Relaxed structures from a DFT study of SiBrCl adsorbed on Si-terminated Mo3Si(110)

They can include metastable forms and reference structures, such as a clean host or a free molecule. Learned potentials proposed many of the starting structures, and made any amorphous part.

A slab (BrClMo48Si25), relaxed in rev-vdW-DF2 with the first 32 atoms held:
75
Lattice="11.9807 0 0 -3.9936 11.2955 0 0 0 22.5" pbc="T T F"
Si 5.99 0 6
Si 9.984 1.412 6
Si 1.997 2.824 6
Si 5.99 4.236 6
Si -1.997 5.648 6
Si 1.997 7.06 6
Si 5.99 8.472 6
Si -1.997 9.884 6
Mo 0.499 0.706 6.865
Mo 3.494 0.706 6.865
Mo -0.499 3.53 6.865
Mo 8.486 3.53 6.865
Mo 4.493 6.354 6.865
Mo 7.488 6.354 6.865
Mo 0.499 9.178 6.865
Mo 3.494 9.178 6.865
Mo 7.987 0.706 7.729
Mo 5.99 2.118 7.729
Mo 3.994 3.53 7.729
Mo 1.997 4.942 7.729
Mo 0 6.354 7.729
Mo -1.997 7.766 7.729
Mo 7.987 9.178 7.729
Mo 5.99 10.589 7.729
Mo 1.498 2.118 8.594
Mo 10.483 2.118 8.594
Mo 6.489 4.942 8.594
Mo 9.485 4.942 8.594
Mo 2.496 7.766 8.594
Mo 5.491 7.766 8.594
Mo -1.498 10.589 8.594
Mo 1.498 10.589 8.594
Si 0.008 0.005 9.428
Si 3.983 1.411 9.445
Si 7.988 2.837 9.438
Si 0.001 4.221 9.436
Si 3.997 5.645 9.43
Si 7.98 7.048 9.43
Si 0.012 8.481 9.44
Si 3.978 9.872 9.44
Mo 9.419 0.617 10.313
Mo 6.523 0.805 10.322
Mo 5.42 3.452 10.326
Mo 1.46 6.264 10.317
Mo -1.429 6.439 10.319
Mo -2.554 9.092 10.318
Mo 6.548 9.263 10.316
Mo 2.57 3.603 10.354
Mo -0.028 2.094 11.131
Mo 7.994 4.953 11.147
Mo 1.992 0.686 11.155
Mo 9.978 3.53 11.152
Mo 5.993 6.359 11.152
Mo 3.993 7.766 11.163
Mo 1.995 9.173 11.161
Mo -0.003 10.583 11.167
Mo 7.542 2.204 12.092
Mo 0.424 4.873 12.064
Mo 8.44 7.699 12.102
Mo -0.447 7.825 12.118
Mo 4.452 10.532 12.111
Mo 7.53 10.65 12.105
Mo 4.421 2.001 12.192
Mo 3.624 5.081 12.205
Si 6.054 0.056 12.684
Si 9.931 1.348 12.684
Si 1.925 2.814 12.676
Si 5.981 4.179 12.682
Si -1.956 5.713 12.69
Si 1.95 6.994 12.704
Si 6.035 8.536 12.686
Si -2.042 9.811 12.691
Si 3.068 4.029 14.352
Br 4.307 2.088 14.997
Cl 2.121 4.581 16.12

A slab (BrClMo48Si25), relaxed in rev-vdW-DF2 with the first 32 atoms held:
75
Lattice="11.9807 0 0 -3.9936 11.2955 0 0 0 22.5" pbc="T T F"
Si 5.99 0 6
Si 9.984 1.412 6
Si 1.997 2.824 6
Si 5.99 4.236 6
Si -1.997 5.648 6
Si 1.997 7.06 6
Si 5.99 8.472 6
Si -1.997 9.884 6
Mo 0.499 0.706 6.865
Mo 3.494 0.706 6.865
Mo -0.499 3.53 6.865
Mo 8.486 3.53 6.865
Mo 4.493 6.354 6.865
Mo 7.488 6.354 6.865
Mo 0.499 9.178 6.865
Mo 3.494 9.178 6.865
Mo 7.987 0.706 7.729
Mo 5.99 2.118 7.729
Mo 3.994 3.53 7.729
Mo 1.997 4.942 7.729
Mo 0 6.354 7.729
Mo -1.997 7.766 7.729
Mo 7.987 9.178 7.729
Mo 5.99 10.589 7.729
Mo 1.498 2.118 8.594
Mo 10.483 2.118 8.594
Mo 6.489 4.942 8.594
Mo 9.485 4.942 8.594
Mo 2.496 7.766 8.594
Mo 5.491 7.766 8.594
Mo -1.498 10.589 8.594
Mo 1.498 10.589 8.594
Si 0.006 0.013 9.429
Si 3.989 1.403 9.435
Si 7.992 2.842 9.441
Si 0.004 4.242 9.445
Si 3.998 5.665 9.437
Si 7.98 7.045 9.438
Si 0.018 8.476 9.442
Si 3.988 9.876 9.432
Mo 9.425 0.626 10.318
Mo 6.552 0.796 10.318
Mo 5.411 3.47 10.323
Mo 2.542 3.616 10.295
Mo -1.425 6.424 10.315
Mo -2.556 9.089 10.313
Mo 6.553 9.266 10.318
Mo 1.465 6.264 10.367
Mo 1.988 0.696 11.143
Mo 4.008 7.781 11.141
Mo 2.013 9.208 11.147
Mo -0.002 2.121 11.161
Mo 9.982 3.531 11.168
Mo 7.983 4.939 11.165
Mo 5.999 6.367 11.165
Mo 0.001 10.592 11.153
Mo 4.443 2.033 12.083
Mo 7.526 2.192 12.11
Mo 8.444 7.714 12.114
Mo -0.459 7.853 12.08
Mo 4.447 10.529 12.108
Mo 7.533 10.657 12.098
Mo 0.405 4.789 12.193
Mo 3.568 5.029 12.197
Si 2.084 2.865 12.642
Si 6.036 0.071 12.69
Si 9.934 1.35 12.687
Si 5.936 4.178 12.709
Si -1.963 5.736 12.683
Si 1.94 7.108 12.712
Si 6.03 8.537 12.69
Si -2.042 9.825 12.684
Si 2.692 5.555 14.406
Br 0.575 4.685 15.007
Cl 3.353 6.413 16.181

A slab (BrClMo48Si25), relaxed in rev-vdW-DF2 with the first 32 atoms held:
75
Lattice="11.9807 0 0 -3.9936 11.2955 0 0 0 22.5" pbc="T T F"
Si 5.99 0 6
Si 9.984 1.412 6
Si 1.997 2.824 6
Si 5.99 4.236 6
Si -1.997 5.648 6
Si 1.997 7.06 6
Si 5.99 8.472 6
Si -1.997 9.884 6
Mo 0.499 0.706 6.865
Mo 3.494 0.706 6.865
Mo -0.499 3.53 6.865
Mo 8.486 3.53 6.865
Mo 4.493 6.354 6.865
Mo 7.488 6.354 6.865
Mo 0.499 9.178 6.865
Mo 3.494 9.178 6.865
Mo 7.987 0.706 7.729
Mo 5.99 2.118 7.729
Mo 3.994 3.53 7.729
Mo 1.997 4.942 7.729
Mo 0 6.354 7.729
Mo -1.997 7.766 7.729
Mo 7.987 9.178 7.729
Mo 5.99 10.589 7.729
Mo 1.498 2.118 8.594
Mo 10.483 2.118 8.594
Mo 6.489 4.942 8.594
Mo 9.485 4.942 8.594
Mo 2.496 7.766 8.594
Mo 5.491 7.766 8.594
Mo -1.498 10.589 8.594
Mo 1.498 10.589 8.594
Si 3.986 1.401 9.429
Si 7.999 2.834 9.44
Si -0.016 4.224 9.441
Si 4.001 5.652 9.428
Si 7.977 7.058 9.445
Si 0.001 8.484 9.438
Si 3.994 9.869 9.436
Si -3.99 11.293 9.43
Mo 9.448 0.616 10.317
Mo 6.558 0.792 10.319
Mo 5.433 3.444 10.318
Mo 2.554 3.615 10.316
Mo 1.432 6.265 10.312
Mo -1.463 6.452 10.323
Mo -2.567 9.098 10.328
Mo 6.563 9.251 10.355
Mo 3.963 7.741 11.131
Mo 0.008 10.602 11.145
Mo 1.999 0.712 11.151
Mo -0.001 2.117 11.165
Mo 9.981 3.525 11.161
Mo 7.984 4.936 11.168
Mo 5.985 6.334 11.155
Mo 1.99 9.178 11.153
Mo 4.447 2.052 12.102
Mo 7.54 2.177 12.117
Mo 0.458 4.884 12.11
Mo 3.536 5.002 12.104
Mo -0.446 7.851 12.096
Mo 4.418 10.523 12.064
Mo 8.416 7.653 12.191
Mo 7.621 10.722 12.206
Si 6.031 0.066 12.689
Si 9.938 1.343 12.705
Si 2.042 2.888 12.685
Si 5.945 4.164 12.69
Si -1.933 5.703 12.685
Si 1.943 6.995 12.685
Si 5.911 8.461 12.676
Si -1.999 9.832 12.68
Si 7.139 9.602 14.339
Cl 8.314 7.807 14.867
Br 6.168 10.155 16.292

A slab (BrClMo48Si25), relaxed in rev-vdW-DF2 with the first 32 atoms held:
75
Lattice="11.9807 0 0 -3.9936 11.2955 0 0 0 22.5" pbc="T T F"
Si 5.99 0 6
Si 9.984 1.412 6
Si 1.997 2.824 6
Si 5.99 4.236 6
Si -1.997 5.648 6
Si 1.997 7.06 6
Si 5.99 8.472 6
Si -1.997 9.884 6
Mo 0.499 0.706 6.865
Mo 3.494 0.706 6.865
Mo -0.499 3.53 6.865
Mo 8.486 3.53 6.865
Mo 4.493 6.354 6.865
Mo 7.488 6.354 6.865
Mo 0.499 9.178 6.865
Mo 3.494 9.178 6.865
Mo 7.987 0.706 7.729
Mo 5.99 2.118 7.729
Mo 3.994 3.53 7.729
Mo 1.997 4.942 7.729
Mo 0 6.354 7.729
Mo -1.997 7.766 7.729
Mo 7.987 9.178 7.729
Mo 5.99 10.589 7.729
Mo 1.498 2.118 8.594
Mo 10.483 2.118 8.594
Mo 6.489 4.942 8.594
Mo 9.485 4.942 8.594
Mo 2.496 7.766 8.594
Mo 5.491 7.766 8.594
Mo -1.498 10.589 8.594
Mo 1.498 10.589 8.594
Si 0.011 0.005 9.438
Si 3.986 1.402 9.429
Si 7.989 2.833 9.428
Si -0.014 4.231 9.436
Si 3.999 5.662 9.44
Si 7.989 7.05 9.445
Si -0.004 8.474 9.43
Si 3.987 9.865 9.441
Mo 9.423 0.615 10.313
Mo 6.55 0.79 10.316
Mo 5.43 3.446 10.318
Mo 2.554 3.623 10.319
Mo 1.425 6.289 10.317
Mo -2.547 9.084 10.327
Mo 6.571 9.243 10.323
Mo -1.453 6.447 10.355
Mo 2.006 0.717 11.145
Mo 9.971 3.493 11.131
Mo 0.002 2.111 11.152
Mo 7.971 4.93 11.154
Mo 5.986 6.349 11.168
Mo 3.989 7.761 11.161
Mo 1.996 9.176 11.165
Mo 0.005 10.594 11.151
Mo 4.446 2.053 12.102
Mo 7.531 2.178 12.105
Mo 0.462 4.849 12.064
Mo 3.533 5.011 12.117
Mo 4.452 10.531 12.111
Mo 7.551 10.668 12.096
Mo 8.403 7.662 12.191
Mo -0.418 7.936 12.205
Si 6.036 0.064 12.685
Si 9.941 1.34 12.685
Si 2.046 2.884 12.689
Si 5.938 4.169 12.691
Si 10.001 5.569 12.677
Si 1.947 6.993 12.705
Si 6.021 8.55 12.685
Si -2.045 9.864 12.68
Si -1.313 7.106 14.338
Cl 8.584 7.614 14.865
Br -0.473 6.378 16.294

A slab (BrClMo48Si25), relaxed in rev-vdW-DF2 with the first 32 atoms held:
75
Lattice="11.9807 0 0 -3.9936 11.2955 0 0 0 22.5" pbc="T T F"
Si 5.99 0 6
Si 9.984 1.412 6
Si 1.997 2.824 6
Si 5.99 4.236 6
Si -1.997 5.648 6
Si 1.997 7.06 6
Si 5.99 8.472 6
Si -1.997 9.884 6
Mo 0.499 0.706 6.865
Mo 3.494 0.706 6.865
Mo -0.499 3.53 6.865
Mo 8.486 3.53 6.865
Mo 4.493 6.354 6.865
Mo 7.488 6.354 6.865
Mo 0.499 9.178 6.865
Mo 3.494 9.178 6.865
Mo 7.987 0.706 7.729
Mo 5.99 2.118 7.729
Mo 3.994 3.53 7.729
Mo 1.997 4.942 7.729
Mo 0 6.354 7.729
Mo -1.997 7.766 7.729
Mo 7.987 9.178 7.729
Mo 5.99 10.589 7.729
Mo 1.498 2.118 8.594
Mo 10.483 2.118 8.594
Mo 6.489 4.942 8.594
Mo 9.485 4.942 8.594
Mo 2.496 7.766 8.594
Mo 5.491 7.766 8.594
Mo -1.498 10.589 8.594
Mo 1.498 10.589 8.594
Si 11.977 -0.001 9.447
Si 3.982 1.396 9.436
Si 7.994 2.84 9.436
Si 0.002 4.231 9.445
Si 3.995 5.646 9.435
Si 7.979 7.051 9.431
Si 0.008 8.479 9.434
Si 3.989 9.878 9.429
Mo 9.416 0.633 10.317
Mo 6.553 0.794 10.309
Mo 5.421 3.448 10.307
Mo 2.561 3.604 10.325
Mo -1.441 6.44 10.313
Mo -2.552 9.09 10.312
Mo 1.466 6.277 10.356
Mo 6.525 9.244 10.368
Mo 5.988 6.325 11.116
Mo 3.989 7.763 11.126
Mo 1.997 9.211 11.114
Mo 1.993 0.706 11.16
Mo -0.001 2.116 11.161
Mo 9.983 3.526 11.158
Mo 7.995 4.941 11.152
Mo -0.01 10.591 11.154
Mo 4.447 2.048 12.095
Mo 7.533 2.174 12.107
Mo 0.433 4.844 12.081
Mo 3.579 5.024 12.146
Mo 8.453 7.693 12.098
Mo -0.475 7.837 12.1
Mo 4.439 10.533 12.098
Mo 7.549 10.681 12.085
Si 6.02 0.072 12.673
Si 9.936 1.344 12.698
Si 2.053 2.898 12.699
Si 5.971 4.149 12.662
Si -1.948 5.708 12.689
Si 1.878 7.031 12.738
Si -2.049 9.82 12.691
Si 6.096 8.489 12.779
Si 3.987 7.804 13.695
Br 4.191 5.815 14.942
Cl 3.579 9.329 15.107
